Relaxed surfaces of Zn3BeTe4 (P-43m)

Miller indices refer to the conventional cell with roughly a = 6.1 Å. A slab's termination, or an adsorbate's site, needn't be the most stable one. Unless it was free, the lattice is the bulk crystal's, which may come from another functional.

A (110) slab (3 Be, 12 Te and 9 Zn atoms), relaxed in r2SCAN+rVV10 with the first 8 atoms held:
24
Lattice="5.9722 0 0 0 8.446 0 0 0 24.908" pbc="T T F"
Zn 2.986 2.111 11.444
Te 1.429 4.223 11.353
Zn 2.986 6.334 11.444
Te 1.429 0 11.534
Be 0 0 13.555
Te 4.543 2.021 13.555
Zn 0 4.223 13.555
Te 4.543 6.425 13.555
Te 1.418 0 6.967
Te 1.189 4.223 7.172
Zn 2.572 2.146 7.747
Zn 2.572 6.3 7.747
Zn 0.096 0 9.235
Te 4.577 2.189 9.349
Be 0.005 4.223 9.305
Te 4.577 6.257 9.349
Te 1.473 0 15.535
Te 1.459 4.223 15.734
Zn 3.047 2.11 15.751
Zn 3.047 6.336 15.751
Be 5.573 4.223 17.241
Zn 5.554 0 17.281
Te 4.453 2.23 17.97
Te 4.453 6.216 17.97

A (100) slab (3 Be, 12 Te and 9 Zn atoms), relaxed in r2SCAN+rVV10:
24
Lattice="5.9722 0 0 0 5.9722 0 0 0 32.1766" pbc="T T F"
Zn 2.986 0 8.437
Te 4.793 1.605 8.597
Te 1.179 4.367 8.597
Zn 2.986 2.986 10.049
Be 0 0 10.135
Te 1.463 1.421 11.549
Te 4.509 4.551 11.549
Zn 2.986 0 13.136
Zn 0 2.986 13.072
Te 4.556 1.438 14.66
Te 1.416 4.534 14.66
Be 0 0 16.088
Zn 2.986 2.986 16.088
Te 1.438 1.416 17.517
Te 4.534 4.556 17.517
Zn 0 2.986 19.041
Zn 2.986 0 19.104
Te 4.551 1.463 20.628
Te 1.421 4.509 20.628
Be 0 0 22.041
Zn 2.986 2.986 22.128
Te 1.605 1.179 23.58
Te 4.367 4.793 23.58
Zn 0 2.986 23.74

A (210) slab (4 Be, 16 Te and 12 Zn atoms), relaxed in r2SCAN+rVV10 with the first 14 atoms held:
32
Lattice="5.9722 0 0 0 13.3542 0 0 0 26.2788" pbc="T T F"
Be 0 2.671 11.136
Zn 2.986 9.348 11.136
Te 4.543 4.588 11.775
Te 1.429 11.322 11.89
Zn 2.986 0 12.472
Zn 0 6.677 12.472
Te 1.429 2.032 13.054
Te 4.543 8.766 13.168
Zn 2.986 4.006 13.807
Be 0 10.683 13.807
Te 4.543 12.601 14.446
Te 1.429 5.981 14.561
Zn 0 1.335 15.143
Zn 2.986 8.013 15.143
Te 1.222 12.875 7.567
Zn 2.921 11.25 8.22
Zn 2.479 1.277 9.012
Te 1.129 3.416 9.09
Te 4.64 9.75 9.061
Zn 5.923 11.941 9.775
Zn 2.539 5.182 10.298
Te 1.383 7.431 10.355
Te 4.526 0.736 10.483
Te 1.438 10.067 15.694
Te 4.424 3.344 15.928
Be 5.526 5.433 15.938
Zn 2.953 12.095 16.5
Te 4.352 7.071 17.232
Zn 5.478 9.337 17.239
Te 1.538 0.819 17.281
Be 5.957 12.654 17.864
Te 4.373 11.237 18.635

A (310) slab (6 Be, 24 Te and 18 Zn atoms), relaxed in r2SCAN+rVV10 with the first 24 atoms held:
48
Lattice="5.9722 0 0 0 18.8858 0 0 0 28.4243" pbc="T T F"
Te 1.429 0.985 11.77
Zn 0 5.666 11.851
Te 1.429 10.347 11.932
Be 0 15.109 11.851
Zn 2.986 2.833 12.796
Te 4.543 7.635 12.836
Zn 2.986 12.276 12.796
Te 4.543 16.916 12.755
Zn 0 0 13.74
Be 0 9.443 13.74
Te 1.429 14.205 13.659
Te 1.429 4.681 13.821
Te 4.543 11.25 14.644
Te 4.543 1.97 14.725
Zn 2.986 6.61 14.684
Zn 2.986 16.053 14.684
Te 1.429 8.539 15.548
Be 0 3.777 15.629
Zn 0 13.22 15.629
Te 1.429 17.901 15.71
Te 4.543 5.585 16.532
Zn 2.986 0.944 16.573
Zn 2.986 10.387 16.573
Te 4.543 15.19 16.613
Te 1.033 2.892 7.999
Zn 2.864 1.325 8.384
Te 4.69 18.727 9.007
Zn 2.456 4.483 9.509
Te 1.286 6.705 9.753
Te 1.187 16.117 9.896
Be 5.884 1.795 9.965
Zn 3.001 14.53 10.268
Te 4.511 3.671 10.845
Zn 2.941 17.875 10.875
Te 4.814 13.072 10.957
Zn 2.595 8.211 11.323
Zn 5.56 7.808 17.133
Te 1.646 3.145 17.423
Be 5.945 17.031 17.516
Te 1.389 12.252 17.616
Zn 0 1.521 18.16
Zn 2.899 14.272 18.491
Te 4.353 18.63 18.567
Te 4.329 9.424 18.672
Be 5.444 11.482 18.858
Te 1.525 16.363 19.387
Zn 5.855 14.667 19.989
Te 4.247 12.88 20.418

A (110) slab (5 Be, 20 Te and 15 Zn atoms), relaxed in r2SCAN+rVV10 with the first 16 atoms held:
40
Lattice="5.9722 0 0 0 8.446 0 0 0 33.354" pbc="T T F"
Be 0 0 13.555
Te 4.543 2.021 13.555
Zn 0 4.223 13.555
Te 4.543 6.425 13.555
Te 1.429 0 15.576
Zn 2.986 2.111 15.667
Zn 2.986 6.334 15.667
Te 1.429 4.223 15.757
Zn 0 0 17.778
Te 4.543 2.202 17.778
Be 0 4.223 17.778
Te 4.543 6.244 17.778
Te 1.429 4.223 19.799
Zn 2.986 2.111 19.89
Zn 2.986 6.334 19.89
Te 1.429 0 19.98
Te 1.407 0 6.958
Te 1.168 4.223 7.169
Zn 2.551 2.148 7.749
Zn 2.551 6.298 7.749
Zn 0.064 0 9.211
Te 4.556 2.191 9.349
Be 5.961 4.223 9.303
Te 4.556 6.255 9.349
Te 1.425 4.223 11.345
Te 1.402 0 11.51
Zn 2.979 2.099 11.459
Zn 2.979 6.347 11.459
Be 5.966 0 21.979
Te 4.525 2.022 22.027
Zn 5.962 4.223 21.977
Te 4.525 6.424 22.027
Te 1.453 0 23.979
Zn 3.022 2.11 24.219
Te 1.438 4.223 24.174
Zn 3.022 6.336 24.219
Zn 5.538 0 25.729
Be 5.56 4.223 25.693
Te 4.441 2.231 26.428
Te 4.441 6.215 26.428
